Relaxed structures from a DFT study of interstitial N in a stack of amorphous HfO2 between TiN(001) electrodes

They can include metastable forms and reference structures, such as a clean host or a free molecule. Learned potentials proposed many of the starting structures, and made any amorphous part.

A periodic cell (Hf53N65O106Ti65), relaxed in r2SCAN:
289
Lattice="10.79 0 0 0 10.79 0 -0.3902 -0.1193 27.2244" pbc="T T T"
Ti 2.411 0.717 0.036
Ti 5.706 5.729 0.026
N 1.158 6.949 0.039
Ti 3.249 7.352 0.045
N 0.331 0.325 0.062
N 4.486 1.172 0.057
Ti 6.547 1.687 0.064
N 8.636 2.003 0.069
Ti 10.704 2.33 0.085
Ti 8.172 4.08 0.055
Ti 1.625 4.936 0.054
N 7.78 6.165 0.058
Ti 9.859 6.561 0.089
Ti 7.321 8.155 0.058
Ti 0.77 9.049 0.096
Ti 4.866 9.887 0.074
Ti 9.082 10.787 0.108
N 2.412 0.754 2.132
Ti 4.485 1.172 2.133
N 6.556 1.599 2.134
N 10.716 2.412 2.13
Ti 2.014 2.817 2.104
N 4.068 3.249 2.088
Ti 6.132 3.658 2.097
N 8.214 4.083 2.131
Ti 10.304 4.499 2.093
N 1.584 4.896 2.118
Ti 3.635 5.322 2.106
N 5.721 5.737 2.097
Ti 7.797 6.16 2.147
N 9.875 6.566 2.147
Ti 1.164 6.966 2.147
N 3.24 7.39 2.117
Ti 5.324 7.811 2.134
N 7.383 8.233 2.12
Ti 9.455 8.633 2.088
Ti 2.83 9.468 2.067
N 4.895 9.888 2.133
Ti 6.958 10.327 2.077
N 9.051 10.726 2.146
Ti 0.336 0.348 2.161
Ti 8.638 2.008 2.154
N 0.751 9.053 2.153
N 4.487 1.183 4.244
Ti 6.567 1.587 4.249
Ti 10.714 2.425 4.229
N 2 2.84 4.231
Ti 4.071 3.261 4.226
N 6.144 3.671 4.217
Ti 8.226 4.082 4.237
N 10.301 4.498 4.236
Ti 1.591 4.91 4.226
N 3.656 5.328 4.231
Ti 5.722 5.746 4.228
N 7.811 6.161 4.244
N 1.169 6.989 4.241
Ti 3.237 7.416 4.237
N 5.322 7.822 4.222
Ti 7.407 8.251 4.241
N 2.832 9.483 4.242
Ti 4.9 9.895 4.24
N 6.981 10.312 4.232
N 0.342 0.352 4.274
Ti 2.416 0.754 4.266
N 8.64 2.009 4.254
Ti 9.888 6.578 4.259
N 9.472 8.651 4.251
Ti 0.755 9.074 4.252
Ti 9.057 10.722 4.267
N 4.073 3.265 6.341
Ti 6.157 3.671 6.321
N 5.739 5.754 6.318
Ti 1.159 6.998 6.331
N 3.251 7.415 6.332
Ti 5.346 7.839 6.307
N 4.913 9.912 6.346
Ti 0.35 0.376 6.391
N 2.415 0.786 6.379
Ti 4.482 1.212 6.367
N 6.57 1.596 6.354
Ti 8.642 2.018 6.358
N -0.077 2.436 6.39
Ti 1.982 2.851 6.35
N 8.23 4.082 6.353
Ti 10.315 4.504 6.358
N 1.588 4.926 6.384
Ti 3.668 5.325 6.362
Ti 7.82 6.157 6.357
N 9.896 6.577 6.371
N 7.417 8.244 6.353
Ti 9.497 8.656 6.395
N 0.763 9.08 6.367
Ti 2.83 9.502 6.415
Ti 6.989 10.308 6.368
N 9.063 10.731 6.39
Ti 3.263 7.394 8.33
Ti 2.409 0.87 8.43
Ti 6.547 1.574 8.426
Ti 4.098 3.324 8.428
N 6.161 3.674 8.358
Ti 8.214 4.002 8.417
Ti 5.723 5.783 8.379
N 1.192 7.018 8.441
N 5.339 7.843 8.392
Ti 7.413 8.291 8.426
Ti 0.757 9.049 8.423
Ti 4.969 9.868 8.402
Ti 9.06 -0.028 8.486
N 8.609 2.001 8.524
Ti -0.079 2.497 8.539
N 1.989 2.874 8.47
N 10.31 4.508 8.461
Ti 1.563 4.928 8.529
N 7.823 6.144 8.489
Ti 9.979 6.546 8.452
N 2.857 9.485 8.541
N 6.997 10.299 8.512
N 0.372 0.398 8.573
N 4.473 1.24 8.573
N 3.665 5.381 8.555
N 9.522 8.662 8.566
O 4.231 3.422 10.411
O 5.745 5.803 10.405
O 10.399 2.326 10.513
O 8.143 4.009 10.536
O 7.624 8.219 10.488
O 0.829 9.272 10.505
O 4.849 10.047 10.458
O 9.086 -0.037 10.635
O 6.571 1.357 10.551
O 1.72 5.185 10.63
Hf 7.712 5.988 10.633
O 9.81 6.55 10.566
Hf 2.933 9.317 10.682
Hf 3.793 5.365 10.854
Hf 4.53 1.519 10.976
Hf 0.449 0.625 11.142
O 3.509 7.443 11.076
Hf 9.717 8.595 11.149
Hf 8.398 2.123 11.246
Hf 6.724 9.937 11.387
Hf 0.5 5.662 12.175
O 5.83 8.553 12.622
O 4.966 0.417 12.675
O 1.379 1.442 12.734
O 3.776 2.495 12.681
O 7.644 6.147 12.662
O 10.501 7.505 12.736
O 8.408 9.068 12.657
O -0.049 10.061 12.684
O 7.414 0.467 12.815
O 2.688 9.376 12.798
O 9.593 1.792 12.9
O 6.706 3.296 12.92
O 4.321 5.559 12.875
O 9.871 4.439 12.989
O 1.604 4.408 13.411
O 1.913 6.796 13.356
Hf 4.07 7.655 13.381
Hf 3.061 0.711 13.729
Hf 4.826 3.774 13.84
Hf 7.385 7.767 13.845
Hf 9.151 0.01 13.928
Hf 7.938 4.522 13.866
Hf 1.012 8.654 13.924
Hf 0.413 2.846 14.013
Hf 6.09 0.42 14.507
O 5.639 7.199 14.709
O 4.439 9.969 14.718
O 4.811 1.937 15.013
O 2.159 2.062 15.024
O 7.503 9.476 14.992
O 6.252 4.615 15.13
O 10.183 9.338 15.107
O 7.859 1.198 15.166
Hf 2.001 5.682 15.205
O 2.974 7.764 15.181
O 1.886 10.179 15.172
O 10.462 1.233 15.322
O 8.215 6.383 15.294
O 8.95 3.712 15.388
O 3.583 4.398 15.47
O 0.58 4.323 15.656
O 0.366 6.833 16.061
Hf 6.23 6.201 16.439
Hf 3.382 2.55 16.545
Hf 9.781 5.277 16.525
Hf 3.768 9.325 16.475
Hf 8.933 2.107 16.64
Hf 0.396 10.409 16.572
O 6.012 10.579 16.708
Hf 7.737 9.577 17.039
O 4.863 7.718 17.115
O 3.423 0.605 17.223
O 9.243 0.168 17.311
O 2.309 6.176 17.548
O 7.277 2.297 17.646
O 10.083 3.459 17.739
O 7.7 5.181 17.677
O 1.952 9.188 17.685
O 5.09 5.255 17.892
O 7.261 7.735 17.86
O 0.959 0.961 18.03
O 4.877 2.605 17.963
O 2.285 3.462 18.011
O 10.194 8.936 17.969
Hf 0.853 7.433 18.194
O 10.069 6.15 18.39
Hf 5.754 0.82 18.566
O 4.417 9.713 18.581
Hf 6.4 3.796 18.679
Hf 3.278 5.096 18.9
O 7.409 10.402 18.875
Hf 2.596 -0.015 19.048
Hf 0.618 2.73 19.108
Hf 5.329 7.96 19.1
Hf 8.321 6.441 19.414
Hf 9.529 10.235 19.494
O 9.652 1.478 19.672
O 6.728 2.074 20.034
O 3.814 6.919 19.987
O 4.368 0.946 20.166
O 4.711 4.138 20.25
O 7.688 4.451 20.199
O 6.419 6.549 20.157
O 1.193 6.951 20.229
O 8.601 8.458 20.177
O 0.635 10.083 20.161
O 1.915 1.568 20.402
O 2.083 4.272 20.427
O 10.342 3.668 20.599
O 5.893 9.192 20.676
Hf 8.48 2.669 20.806
O 2.984 9.579 20.784
O 9.364 6.224 21.196
Hf 0.431 5.291 21.433
Hf 3.403 2.805 21.46
Hf 5.681 5.339 21.684
Hf 2.713 7.593 21.707
Hf 7.626 9.062 21.839
Hf 4.665 10.38 21.786
O 9.011 10.625 21.823
Hf 1.456 -0.034 21.852
O 3.265 0.925 22.549
O 4.924 3.502 22.726
O 4.128 6.17 22.674
O 6.615 7.248 22.702
O 8.368 2.37 22.757
O 1.666 6.199 22.781
O 4.149 8.665 22.842
O 1.615 9.078 22.924
O 2.204 3.514 22.961
O 7.05 4.781 23.01
Hf 8.533 6.176 23.047
O 6.378 10.361 22.957
O 0.509 1.22 23.061
O 10.066 4.796 23.116
O 8.969 8.187 23.098
Hf 9.394 0.996 23.567
Hf 2.945 5.218 24.267
Hf 5.168 7.553 24.288
Hf 5.932 3.606 24.584
Hf 1.704 2.375 24.651
Hf 2.336 9.259 24.898
O 5.114 5.559 24.995
O 3.054 7.238 25.008
O 8.554 10.524 24.957
O 6.122 1.628 25.083
O 10.349 2.316 25.073
O 3.599 3.316 25.115
Hf 9.853 4.328 25.09
O 9.253 6.399 25.053
O 6.937 8.298 25.139
Hf 9.21 8.477 25.099
Hf 6.385 10.455 25.055
O 2.129 0.496 25.162
O 7.861 3.914 25.243
O 1.195 4.569 25.16
O 0.344 8.936 25.233
O 4.54 9.546 25.151
N 1.611 2.652 27.088
N 5.735 3.577 27.074
N 2.437 9.308 27.12
Ti 3.679 3.109 27.199
N 9.909 4.356 27.21
N 3.249 5.197 27.207
N 4.924 7.67 27.208
N 9.048 8.536 27.213
N 6.569 10.23 27.18
